Relaxed structures from a DFT study of these cases:
- the Cu-Cu pair (Cu on Al's site) in Al (Fm-3m); 108-site supercell
- Cu on Al's site in Al (Fm-3m); 108-site supercell

They can include metastable forms, forms that only their symmetry keeps from distorting, and reference structures, such as a clean host or a free molecule. Many lattices were held, and may come from another functional. Learned potentials proposed many of the starting structures, and made any amorphous part.

A supercell with Cu in place of Al and Cu in place of Al (106 Al and 2 Cu atoms), relaxed in r2SCAN:
108
Lattice="0 0 11.9621 11.9621 0 0 0 11.9621 0" pbc="T T T"
Al 11.956 0.026 0
Al 2.007 1.996 0
Al 5.988 1.968 0
Cu 9.993 2.019 0
Al 3.989 3.987 0
Al 8 3.981 0
Al 11.942 3.967 0
Al 1.994 5.982 0
Al 5.981 5.979 0
Al 9.971 5.994 0
Al 0 7.977 0
Al 3.987 7.974 0
Al 7.973 7.962 0
Al 1.992 9.969 0
Al 6.001 9.988 0
Al 9.943 9.975 0
Cu 7.95 11.937 0
Al 3.974 11.96 0
Al 9.935 0.034 1.903
Al 8.008 1.96 1.903
Al 1.988 0.004 1.992
Al 6.01 0.004 1.962
Al 3.993 1.989 1.992
Al 11.933 1.99 1.962
Al 1.989 3.984 1.993
Al 5.994 3.975 1.984
Al 9.965 3.958 1.962
Al 3.987 5.981 2.001
Al 7.979 5.975 1.992
Al 11.959 5.977 1.993
Al 1.994 7.975 2.001
Al 5.984 7.979 1.993
Al 9.964 7.981 1.992
Al 3.992 9.972 1.993
Al 7.979 9.998 1.962
Al 11.949 9.981 1.984
Al 7.981 0.007 3.983
Al 11.95 0.006 3.973
Al 1.993 1.997 3.988
Al 5.993 1.988 3.973
Al 9.962 1.987 3.983
Al 3.991 3.988 3.987
Al 7.981 3.976 3.973
Al 11.956 3.982 3.981
Al 1.992 5.979 3.986
Al 5.98 5.977 3.987
Al 9.972 5.981 3.988
Al 0.001 7.978 3.987
Al 3.989 7.977 3.986
Al 7.971 7.975 3.988
Al 1.99 9.968 3.987
Al 5.987 9.974 3.981
Al 9.963 9.98 3.973
Al 3.988 11.959 3.988
Al 9.967 0.001 5.981
Al 3.99 1.997 5.981
Al 7.976 1.993 5.981
Al 11.961 1.996 5.981
Al 1.994 3.989 5.981
Al 5.98 3.989 5.981
Al 9.971 3.986 5.981
Al 0.002 5.981 5.981
Al 3.987 5.982 5.981
Al 7.971 5.978 5.981
Al 1.994 7.974 5.981
Al 5.979 7.975 5.981
Al 9.972 7.977 5.981
Al 0.001 9.967 5.981
Al 3.987 9.966 5.981
Al 7.973 9.97 5.981
Al 1.991 11.959 5.981
Al 5.982 11.96 5.981
Al 7.981 0.007 7.979
Al 11.95 0.006 7.989
Al 1.993 1.997 7.974
Al 5.993 1.988 7.989
Al 9.962 1.987 7.979
Al 3.991 3.988 7.975
Al 7.981 3.976 7.989
Al 11.956 3.982 7.981
Al 1.992 5.979 7.976
Al 5.98 5.977 7.975
Al 9.972 5.981 7.974
Al 0.001 7.978 7.975
Al 3.989 7.977 7.976
Al 7.971 7.975 7.974
Al 1.99 9.968 7.975
Al 5.987 9.974 7.981
Al 9.963 9.98 7.989
Al 3.988 11.959 7.974
Al 1.988 0.004 9.97
Al 6.01 0.004 10
Al 3.993 1.989 9.97
Al 11.933 1.99 10
Al 1.989 3.984 9.969
Al 5.994 3.975 9.978
Al 9.965 3.958 10
Al 3.987 5.981 9.961
Al 7.979 5.975 9.97
Al 11.959 5.977 9.969
Al 1.994 7.975 9.961
Al 5.984 7.979 9.969
Al 9.964 7.981 9.97
Al 3.992 9.972 9.969
Al 7.979 9.998 10
Al 11.949 9.981 9.978
Al 9.935 0.034 10.059
Al 8.008 1.96 10.059

A supercell with Cu in place of Al and Cu in place of Al (106 Al and 2 Cu atoms), relaxed in r2SCAN:
108
Lattice="0 0 11.9621 11.9621 0 0 0 11.9621 0" pbc="T T T"
Cu 7.975 0.009 0
Al 1.994 1.995 0
Al 6.009 1.966 0
Al 9.94 1.966 0
Al 3.994 3.987 0
Al 7.975 3.987 0
Al 11.955 3.987 0
Al 1.994 5.979 0
Al 6.009 6.008 0
Al 9.94 6.008 0
Al 0.008 7.976 0
Al 3.979 7.976 0
Cu 7.975 7.965 0
Al 1.994 9.968 0
Al 6.031 9.968 0
Al 9.918 9.968 0
Al 0.008 11.96 0
Al 3.979 11.96 0
Al 7.975 9.968 1.944
Al 1.994 0 1.998
Al 3.994 1.99 1.993
Al 7.975 1.966 1.966
Al 11.955 1.99 1.993
Al 1.994 3.987 2.001
Al 5.989 3.987 1.986
Al 9.961 3.987 1.986
Al 3.994 5.985 1.993
Al 7.975 6.008 1.966
Al 11.955 5.985 1.993
Al 1.994 7.974 1.998
Al 6.017 7.983 1.958
Al 9.933 7.983 1.958
Al 4.002 9.968 1.987
Al 11.948 9.968 1.987
Al 6.017 11.954 1.958
Al 9.933 11.954 1.958
Al 3.991 0 3.984
Al 11.958 0 3.984
Al 1.994 1.997 3.989
Al 5.981 1.99 3.98
Al 9.968 1.99 3.98
Al 3.989 3.987 3.985
Al 7.975 3.987 3.981
Al 11.96 3.987 3.985
Al 1.994 5.978 3.989
Al 5.981 5.985 3.98
Al 9.968 5.985 3.98
Al 3.991 7.975 3.984
Al 7.975 7.976 3.996
Al 11.958 7.975 3.984
Al 1.994 9.968 3.99
Al 5.988 9.968 3.973
Al 9.962 9.968 3.973
Al 7.975 11.96 3.996
Al 1.994 0.001 5.981
Al 5.977 0 5.981
Al 9.972 0 5.981
Al 0.001 1.997 5.981
Al 3.986 1.997 5.981
Al 7.975 1.995 5.981
Al 1.994 3.987 5.981
Al 5.974 3.987 5.981
Al 9.976 3.987 5.981
Al 0.001 5.978 5.981
Al 3.986 5.978 5.981
Al 7.975 5.979 5.981
Al 1.994 7.974 5.981
Al 5.977 7.974 5.981
Al 9.972 7.974 5.981
Al 0.003 9.968 5.981
Al 3.985 9.968 5.981
Al 7.975 9.968 5.981
Al 3.991 0 7.978
Al 11.958 0 7.978
Al 1.994 1.997 7.973
Al 5.981 1.99 7.982
Al 9.968 1.99 7.982
Al 3.989 3.987 7.977
Al 7.975 3.987 7.982
Al 11.96 3.987 7.977
Al 1.994 5.978 7.973
Al 5.981 5.985 7.982
Al 9.968 5.985 7.982
Al 3.991 7.975 7.978
Al 7.975 7.976 7.967
Al 11.958 7.975 7.978
Al 1.994 9.968 7.972
Al 5.988 9.968 7.989
Al 9.962 9.968 7.989
Al 7.975 11.96 7.967
Al 1.994 0 9.964
Al 3.994 1.99 9.969
Al 7.975 1.966 9.997
Al 11.955 1.99 9.969
Al 1.994 3.987 9.961
Al 5.989 3.987 9.976
Al 9.961 3.987 9.976
Al 3.994 5.985 9.969
Al 7.975 6.008 9.997
Al 11.955 5.985 9.969
Al 1.994 7.974 9.964
Al 6.017 7.983 10.004
Al 9.933 7.983 10.004
Al 4.002 9.968 9.975
Al 7.975 9.968 10.018
Al 11.948 9.968 9.975
Al 6.017 11.954 10.004
Al 9.933 11.954 10.004

A supercell with Cu in place of Al and Cu in place of Al (106 Al and 2 Cu atoms), relaxed in r2SCAN:
108
Lattice="0 0 11.9621 11.9621 0 0 0 11.9621 0" pbc="T T T"
Al 6.006 1.966 0.002
Al 5.98 5.983 0.004
Al 3.99 7.977 0.004
Al 7.975 7.965 0.003
Al 11.96 7.977 0.002
Al 6.008 9.994 0.002
Al 1.99 0.003 1.987
Al 9.947 0.005 1.96
Al 3.992 1.99 1.989
Al 7.977 1.967 1.962
Al 11.956 1.99 2.002
Al 1.99 3.986 1.992
Al 5.984 3.985 1.992
Al 9.968 3.978 1.984
Al 0.001 5.979 1.996
Al 3.985 5.98 1.996
Al 7.975 5.981 1.993
Al 1.997 7.975 1.998
Al 5.984 7.98 1.991
Al 9.962 7.981 1.991
Al 3.99 9.973 1.989
Al 7.977 9.996 1.966
Al 11.955 9.975 1.987
Al 6.008 11.96 1.968
Al 1.995 1.998 3.989
Al 5.985 1.99 3.981
Al 9.963 1.99 3.981
Al -0.001 3.987 3.987
Al 3.99 3.99 3.986
Al 7.974 3.989 3.985
Al 1.997 5.982 3.987
Al 5.977 5.981 3.989
Al 9.968 5.982 3.989
Al -0.001 7.977 3.985
Al 3.987 7.975 3.987
Al 7.974 7.976 3.986
Al 1.997 9.964 3.987
Al 5.984 9.971 3.982
Al 9.962 9.971 3.981
Al 3.99 11.958 3.985
Al 7.975 11.96 3.998
Al 11.96 11.96 3.985
Al 1.99 0.003 5.987
Al 9.973 0.003 5.987
Al 0 1.996 5.971
Al 3.985 1.998 5.984
Al 7.977 1.995 5.983
Al 1.991 3.985 5.987
Al 5.978 3.991 5.981
Al 9.975 3.985 5.987
Al 0.001 5.98 5.982
Al 3.987 5.981 5.981
Al 7.976 5.979 5.983
Al 1.997 7.975 5.98
Al 5.977 7.973 5.981
Al 9.968 7.973 5.98
Al 0.001 9.966 5.983
Al 3.985 9.966 5.982
Al 7.975 9.969 5.981
Al 5.98 11.958 5.979
Al 3.983 0.003 7.98
Al 7.98 0.004 7.966
Al 11.96 0.027 8.006
Al 1.967 1.996 8
Al 5.985 1.991 7.981
Al 9.99 1.989 8.008
Al 3.985 3.983 7.979
Al 7.982 3.98 7.982
Al 11.959 3.96 8.002
Al 1.991 5.976 7.978
Al 5.978 5.981 7.971
Al 9.975 5.975 7.977
Al -0.001 7.975 7.975
Al 3.99 7.976 7.972
Al 7.974 7.977 7.973
Al 1.99 9.971 7.977
Al 5.984 9.97 7.977
Al 9.968 9.978 7.984
Al 1.969 0.027 9.967
Al 9.968 0.024 9.992
Al 4.005 1.99 9.972
Al 7.965 1.964 9.998
Cu 11.957 1.984 9.978
Al 1.967 3.962 9.966
Al 5.985 3.981 9.971
Al 9.99 3.954 9.973
Al 0 5.991 9.966
Al 3.985 5.979 9.964
Al 7.977 5.979 9.967
Al 1.995 7.973 9.964
Al 5.985 7.981 9.972
Al 9.963 7.981 9.972
Al 3.992 9.973 9.972
Al 7.977 10 9.995
Al 11.956 9.96 9.972
Al 6.006 11.96 9.996
Al 0.01 0.03 11.932
Al 1.969 1.996 11.935
Al 9.968 1.97 11.938
Al 11.96 3.956 11.935
Al 3.97 0.004 11.958
Cu 7.98 0.01 11.952
Al 3.983 3.983 11.959
Al 7.98 3.996 11.958
Al 1.99 5.975 11.959
Al 9.973 5.975 11.959
Al 1.99 9.975 11.959
Al 9.947 10.002 11.957
